Relaxed structures: Cmcm AgCuS(110) on Cmcm La3TaO7(100)

2 cells of AgCuS(110) on 1 of La3TaO7(100), with [1-10] along [010]; the film is strained by −3.3% and −4.5% in the plane and +3.5% along its normal. The learned potential PET-MAD placed the film on the substrate, for up to three pairs of terminations. DFT then relaxed up to 6 Å on each side of the interface, with the rest of the substrate held and the rest of the film rigid, and the same atoms of each slab alone.

The interface (28 Ag, 28 Cu, 24 La, 56 O, 28 S and 8 Ta atoms), relaxed in r2SCAN+rVV10:
172
Lattice="7.5291 0 0 0 7.7489 0 0 0 60.48" pbc="T T F"
La 6.269 1.939 7.026
La 1.255 5.812 7.023
O 4.249 1.937 7.624
O 3.27 5.81 7.626
O 1.351 0.164 7.921
O 1.344 3.712 7.917
O 6.177 4.042 7.922
O 6.182 7.585 7.915
La 3.759 3.874 9.004
La 3.766 7.748 9
Ta 0.001 0.001 9.376
O 7.055 1.938 9.361
Ta 7.528 3.874 9.376
O 0.473 5.813 9.354
O 3.924 1.936 10.564
O 3.607 5.812 10.566
O 1.399 0.277 10.702
O 1.405 3.6 10.697
O 6.13 4.15 10.703
O 6.126 7.472 10.697
La 5.926 1.936 11.785
La 1.604 5.811 11.786
La 2.258 1.937 12.274
La 5.271 5.812 12.274
O 5.162 0.267 13.416
O 0.193 1.937 13.357
O 5.162 3.608 13.416
O 2.367 4.141 13.416
O 7.337 5.812 13.357
O 2.367 7.482 13.416
La 0 0 14.807
Ta 3.765 0 14.807
O 3.276 1.937 14.807
La 0 3.875 14.807
Ta 3.765 3.875 14.807
O 4.253 5.812 14.807
O 5.162 0.267 16.198
O 5.162 3.608 16.198
O 2.367 4.141 16.198
O 2.367 7.482 16.198
O 0.193 1.937 16.257
O 7.337 5.812 16.257
La 2.258 1.937 17.34
La 5.271 5.812 17.34
La 6.022 1.937 17.859
La 1.507 5.812 17.859
O 3.957 1.937 18.942
O 3.572 5.812 18.942
O 1.397 0.267 19.001
O 1.397 3.608 19.001
O 6.132 4.141 19.001
O 6.132 7.482 19.001
Ta 0 0 20.392
La 3.765 0 20.392
O 7.041 1.937 20.392
Ta 0 3.875 20.392
La 3.765 3.875 20.392
O 0.488 5.812 20.392
O 1.397 0.267 21.784
O 3.957 1.937 21.842
O 1.397 3.608 21.784
O 6.132 4.141 21.784
O 3.572 5.812 21.842
O 6.132 7.482 21.784
La 6.022 1.937 22.926
La 1.507 5.812 22.926
La 2.222 1.942 23.439
La 5.301 5.821 23.434
O 5.031 3.576 24.43
O 2.544 7.443 24.405
O 0.183 1.963 24.624
O 2.316 4.145 24.611
O 7.342 5.821 24.611
O 5.251 0.263 24.654
O 3.297 1.903 25.931
Ta 3.794 3.844 25.903
Ta 3.749 7.707 25.908
O 4.229 5.778 25.957
La 7.337 0.054 26.14
La 0.133 3.932 26.093
O 5.268 3.665 27.21
O 2.235 7.529 27.191
O 2.405 3.988 27.342
O 5.022 0.143 27.431
O 0.204 1.914 27.624
O 7.202 5.835 27.571
La 2.364 1.821 28.327
La 5.204 5.767 28.417
Cu 6.172 2.461 28.707
Ag 1.712 5.791 28.748
S 4.589 3.331 30.198
S 0.435 3.468 30.3
Cu 2.541 3.89 30.622
S 2.73 7.568 30.775
Ag 5.141 1.114 31.045
Ag 0.424 1.02 31.116
S 6.158 6.662 31.171
Ag 1.107 5.849 31.533
Cu 4.393 3.425 32.412
Cu 0.65 3.415 32.5
Cu 3.271 7.348 32.902
Cu 6.84 7.148 33.103
S 2.544 3.369 33.742
S 6.265 3.433 33.739
Ag 1.288 1.272 34.039
Ag 5.013 1.373 34.153
Ag 4.896 5.402 34.235
Ag 1.197 5.339 34.413
S 3.659 7.301 35.144
S 7.424 7.301 35.144
Cu 2.458 3.428 35.945
Cu 6.223 3.428 35.945
Cu 1.768 7.302 36.41
Cu 5.533 7.302 36.41
S 0.567 3.427 37.21
S 4.332 3.427 37.21
Ag 3.076 1.489 37.936
Ag 6.84 1.489 37.936
Ag 3.077 5.366 37.934
Ag 6.841 5.366 37.934
S 1.817 7.301 38.659
S 5.581 7.301 38.659
Cu 0.616 3.428 39.461
Cu 4.38 3.428 39.461
Cu 3.691 7.302 39.925
Cu 7.455 7.302 39.925
S 2.49 3.427 40.726
S 6.254 3.427 40.726
Ag 1.235 5.366 41.45
Ag 4.999 5.366 41.45
Ag 1.234 1.489 41.451
Ag 4.998 1.489 41.451
S 3.739 7.301 42.174
S 7.504 7.301 42.174
Cu 2.538 3.428 42.976
Cu 6.303 3.428 42.976
Cu 1.849 7.302 43.44
Cu 5.613 7.302 43.44
S 0.648 3.427 44.241
S 4.412 3.427 44.241
Ag 3.156 1.489 44.967
Ag 6.921 1.489 44.967
Ag 3.157 5.366 44.965
Ag 6.922 5.366 44.965
S 1.897 7.301 45.69
S 5.662 7.301 45.69
Cu 0.696 3.428 46.492
Cu 4.461 3.428 46.492
Cu 0.007 7.302 46.956
Cu 3.771 7.302 46.956
S 2.57 3.427 47.757
S 6.335 3.427 47.757
Ag 1.162 1.598 48.628
Ag 4.926 1.598 48.628
Ag 1.178 5.268 48.618
Ag 4.942 5.268 48.618
S 3.716 7.302 49.204
S 7.481 7.302 49.204
Cu 2.902 3.422 49.928
Cu 6.666 3.422 49.928
Cu 1.823 7.302 50.44
Cu 5.587 7.302 50.44
S 0.869 3.434 51.366
S 4.633 3.434 51.366
Ag 3.037 5.211 51.942
Ag 6.802 5.211 51.942
Ag 3.087 1.634 51.951
Ag 6.852 1.634 51.951
S 1.98 7.314 52.701
S 5.745 7.314 52.701
Cu 0.097 7.259 53.555
Cu 3.862 7.259 53.555

The strained slab of Cmcm AgCuS(110) alone (28 Ag, 28 Cu and 28 S atoms), relaxed in r2SCAN+rVV10:
84
Lattice="7.5291 0 0 0 7.7489 0 0 0 38.4" pbc="T T F"
S 4.319 3.463 7.466
S 0.987 3.489 7.553
Cu 6.403 3.31 7.725
Ag 0.315 1.114 8.184
Cu 2.717 2.11 8.236
S 6.68 6.74 8.333
S 2.764 7.639 8.289
Ag 4.383 5.7 8.476
Ag 5.154 1.008 8.815
Ag 1.467 5.584 8.936
Cu 4.422 3.351 9.75
Cu 0.572 3.291 9.792
Cu 7.05 7.08 10.402
Cu 3.201 7.395 10.388
S 2.522 3.354 11.114
S 6.266 3.366 11.12
Ag 4.965 5.431 11.474
Ag 1.193 1.339 11.588
Ag 4.955 1.404 11.737
Ag 1.191 5.289 11.794
S 3.64 7.234 12.533
S 7.405 7.234 12.533
Cu 2.439 3.36 13.335
Cu 6.204 3.36 13.335
Cu 1.75 7.234 13.799
Cu 5.514 7.234 13.799
S 0.549 3.359 14.6
S 4.313 3.359 14.6
Ag 3.057 1.422 15.325
Ag 6.822 1.422 15.325
Ag 3.058 5.298 15.324
Ag 6.823 5.298 15.324
S 1.798 7.234 16.049
S 5.563 7.234 16.049
Cu 0.597 3.36 16.85
Cu 4.362 3.36 16.85
Cu 3.672 7.234 17.315
Cu 7.437 7.234 17.315
S 2.471 3.359 18.115
S 6.236 3.359 18.115
Ag 1.215 1.422 18.841
Ag 4.98 1.422 18.841
Ag 1.216 5.298 18.839
Ag 4.981 5.298 18.839
S 3.721 7.234 19.564
S 7.485 7.234 19.564
Cu 2.52 3.36 20.366
Cu 6.284 3.36 20.366
Cu 1.83 7.234 20.83
Cu 5.595 7.234 20.83
S 0.629 3.359 21.631
S 4.394 3.359 21.631
Ag 3.138 1.422 22.356
Ag 6.902 1.422 22.356
Ag 3.139 5.298 22.355
Ag 6.903 5.298 22.355
S 1.879 7.234 23.079
S 5.643 7.234 23.079
Cu 0.678 3.36 23.881
Cu 4.442 3.36 23.881
Cu 3.753 7.234 24.346
Cu 7.517 7.234 24.346
S 2.551 3.359 25.146
S 6.316 3.359 25.146
Ag 1.143 1.53 26.017
Ag 4.908 1.53 26.017
Ag 1.159 5.201 26.007
Ag 4.924 5.201 26.007
S 3.698 7.234 26.594
S 7.462 7.234 26.594
Cu 2.883 3.354 27.318
Cu 6.648 3.354 27.318
Cu 1.804 7.234 27.83
Cu 5.569 7.234 27.83
S 0.85 3.367 28.756
S 4.615 3.367 28.756
Ag 3.069 1.566 29.341
Ag 6.833 1.566 29.341
Ag 3.019 5.144 29.332
Ag 6.783 5.144 29.332
S 1.962 7.246 30.091
S 5.726 7.246 30.091
Cu 0.079 7.191 30.944
Cu 3.843 7.191 30.944
